Relaxed structures: Pm-3m FeNi3(111) on P63/mmc V2AlC(0001)

1 cell of FeNi3(111) on 3 of V2AlC(0001), with [1-10] along [1-100]; the film is strained by +0.6% and +0.6% in the plane and −0.7% along its normal. The learned potential PET-MAD placed the film on the substrate, for up to three pairs of terminations. DFT then relaxed up to 6 Å on each side of the interface, with the rest of the substrate held and the rest of the film rigid, and the same atoms of each slab alone.

The interface (6 Al, 6 C, 6 Fe, 18 Ni and 12 V atoms), relaxed in r2SCAN+rVV10:
48
Lattice="0 4.9878 0 -4.3196 -2.4939 0 0 0 38.4" pbc="T T F"
Al -4.318 -0.827 7.626
Al -1.438 -0.827 7.626
Al -2.878 1.667 7.626
V -2.879 -1.661 9.83
V -4.319 0.833 9.83
V -1.439 0.833 9.83
C -2.88 0.004 10.954
C 0 0.004 10.954
C -1.44 2.497 10.954
V -1.439 -0.829 12.086
V -2.879 1.665 12.086
V 0 1.665 12.086
Al -2.88 -1.663 14.234
Al -1.44 0.831 14.234
Al 0 3.325 14.234
V -4.3 -0.828 16.385
V -1.432 -0.815 16.384
V -2.882 1.666 16.369
C -4.316 -2.479 17.53
C -2.87 0.002 17.528
C -1.432 2.502 17.456
V -1.456 0.893 18.618
V -2.834 3.295 18.635
V -0.017 3.328 18.618
Ni -1.233 2.583 20.727
Ni -3.447 -1.072 20.767
Ni -1.165 0.024 20.756
Fe -3.298 1.392 20.79
Ni -4.094 -2.363 22.792
Ni -4.114 0.154 22.795
Ni -1.914 1.355 22.787
Fe -1.964 3.85 22.752
Ni -2.657 0.131 24.79
Fe -0.489 1.381 24.794
Ni -2.653 2.619 24.791
Ni -0.5 3.877 24.794
Ni -3.377 -1.119 26.805
Ni -1.217 0.128 26.805
Fe -3.377 1.375 26.805
Ni -1.217 2.622 26.805
Ni -4.097 -2.366 28.814
Fe -1.937 -1.119 28.814
Ni -4.097 0.128 28.814
Ni -1.937 1.375 28.814
Ni -2.657 0.128 30.823
Fe -0.497 1.375 30.823
Ni -2.657 2.622 30.823
Ni -0.497 3.869 30.823

The strained slab of Pm-3m FeNi3(111) alone (6 Fe and 18 Ni atoms), relaxed in r2SCAN+rVV10:
24
Lattice="0 4.9878 0 -4.3196 -2.4939 0 0 0 24" pbc="T T F"
Ni -3.357 -1.103 7.003
Ni -1.211 0.136 7.002
Fe -3.366 1.391 6.99
Ni -1.211 2.646 7.003
Fe -1.926 -1.103 8.942
Ni -4.086 -2.351 8.983
Ni -4.085 0.145 8.984
Ni -1.927 1.391 8.983
Ni -2.65 0.135 10.991
Fe -0.491 1.383 10.995
Ni -2.65 2.631 10.992
Ni -0.492 3.877 10.991
Ni -3.37 -1.11 13.005
Ni -1.211 0.137 13.005
Fe -3.37 1.384 13.005
Ni -1.211 2.631 13.005
Ni -4.09 -2.357 15.014
Fe -1.931 -1.11 15.014
Ni -4.09 0.137 15.014
Ni -1.931 1.383 15.014
Ni -2.65 0.137 17.023
Fe -0.491 1.384 17.023
Ni -2.65 2.631 17.023
Ni -0.491 3.877 17.023
